Relaxed surfaces of Y6Pt2C (C2/m)

Miller indices refer to the conventional cell with roughly a = 12.3 Å, b = 3.7 Å, c = 9.8 Å, beta = 90.5°. A slab's termination, or an adsorbate's site, needn't be the most stable one. Unless it was free, the lattice is the bulk crystal's, which may come from another functional.

A (201) slab (2 C, 4 Pt and 12 Y atoms, net moment 2.6 μB), relaxed in r2SCAN:
18
Lattice="3.7047 0 0 -1.8524 11.7074 0 0 0 23.8634" pbc="T T F"
Y 0 5.875 7.846
Y 1.852 11.096 7.953
Pt 1.852 7.866 8.435
Y 1.852 2.379 8.929
C 0 11.66 9.341
Y 0 9.213 10.062
Pt 0 4.016 10.351
Y 1.852 6.131 10.72
Y 0 0.291 11.225
Y 1.852 3.219 12.639
Y 1.852 9.085 13.143
Pt 0 11.201 13.512
Y 0 6.004 13.801
C 0 3.557 14.523
Y 0 1.13 14.934
Pt 1.852 7.35 15.428
Y 1.852 4.12 15.911
Y 0 9.341 16.017

A (001) slab (2 C, 4 Pt and 12 Y atoms, net moment 2.4 μB), relaxed in r2SCAN:
18
Lattice="3.7047 0 0 -1.8524 6.2068 0 0 0 33.5927" pbc="T T F"
Y 1.852 3.244 8.087
Y 0 6.163 9.683
Pt 0 2.261 9.834
Y 1.852 3.939 11.558
C 0 5.578 12.019
Y 0 0.997 12.5
Pt 1.852 2.685 14.334
Y 0 4.906 14.38
Y 0 1.506 16.07
Y 1.852 4.288 17.522
Y 1.852 0.888 19.213
Pt 0 3.109 19.259
Y 1.852 4.798 21.093
C 1.852 0.217 21.573
Y 0 1.856 22.035
Pt 1.852 3.533 23.759
Y 0 5.838 23.91
Y 0 2.55 25.505

A (401) slab (8 C, 16 Pt and 48 Y atoms, net moment 8.7 μB), relaxed in r2SCAN with the first 26 atoms held:
72
Lattice="3.7047 0 0 0 41.107 0 0 0 27.0327" pbc="T T F"
Pt 0 14.773 11.396
Pt 1.852 35.327 11.396
Y 0 18.616 11.786
Y 1.852 39.169 11.786
Y 1.852 6.906 12.33
Y 0 27.459 12.33
Pt 1.852 10.749 12.72
Pt 0 31.302 12.72
Y 1.852 15.982 13.299
Y 0 36.536 13.299
Y 1.852 3.546 13.482
C 1.852 18.43 13.516
Y 0 24.099 13.482
C 0 38.984 13.516
Y 0 12.761 13.551
Y 1.852 33.315 13.551
Y 0 0.325 13.734
Y 1.852 20.878 13.734
Pt 0 5.558 14.312
Pt 1.852 26.112 14.312
Y 0 9.401 14.702
Y 1.852 29.954 14.702
Y 0 18.244 15.247
Y 1.852 38.798 15.247
Pt 1.852 1.534 15.636
Pt 0 22.087 15.636
Y 0 1.991 7.691
Y 1.852 22.436 7.664
Y 0 19.016 8.053
Y 1.852 39.635 8.166
Pt 1.852 3.754 8.693
Pt 0 24.199 8.697
Y 1.852 6.986 8.97
Y 0 27.505 8.978
Y 0 36.731 9.472
Y 1.852 16.185 9.706
Pt 1.852 20.115 9.699
C 1.852 38.03 9.719
Pt 0 40.96 9.741
C 0 7.126 10.458
C 1.852 27.654 10.46
Y 0 4.618 10.573
Y 1.852 12.732 10.554
Y 0 21.988 10.621
Y 1.852 25.117 10.559
Y 0 33.317 10.586
Y 1.852 1.58 10.681
Y 0 9.529 10.863
Y 1.852 30.073 10.861
Y 1.852 6.778 16.17
Y 0 27.341 16.172
Y 0 14.727 16.351
Y 1.852 24.097 16.447
Y 1.852 35.426 16.411
Y 0 3.575 16.479
Y 1.852 11.688 16.46
Y 0 32.297 16.474
C 1.852 9.181 16.575
C 0 29.76 16.573
Y 0 0.122 17.326
Pt 1.852 16.454 17.292
C 0 19.384 17.314
Pt 0 37.299 17.334
Y 1.852 20.683 17.561
Y 0 9.32 18.063
Y 1.852 29.908 18.055
Pt 0 12.553 18.34
Pt 1.852 33.215 18.336
Y 0 17.779 18.867
Y 1.852 38.398 18.98
Y 1.852 14.316 19.341
Y 0 34.978 19.369
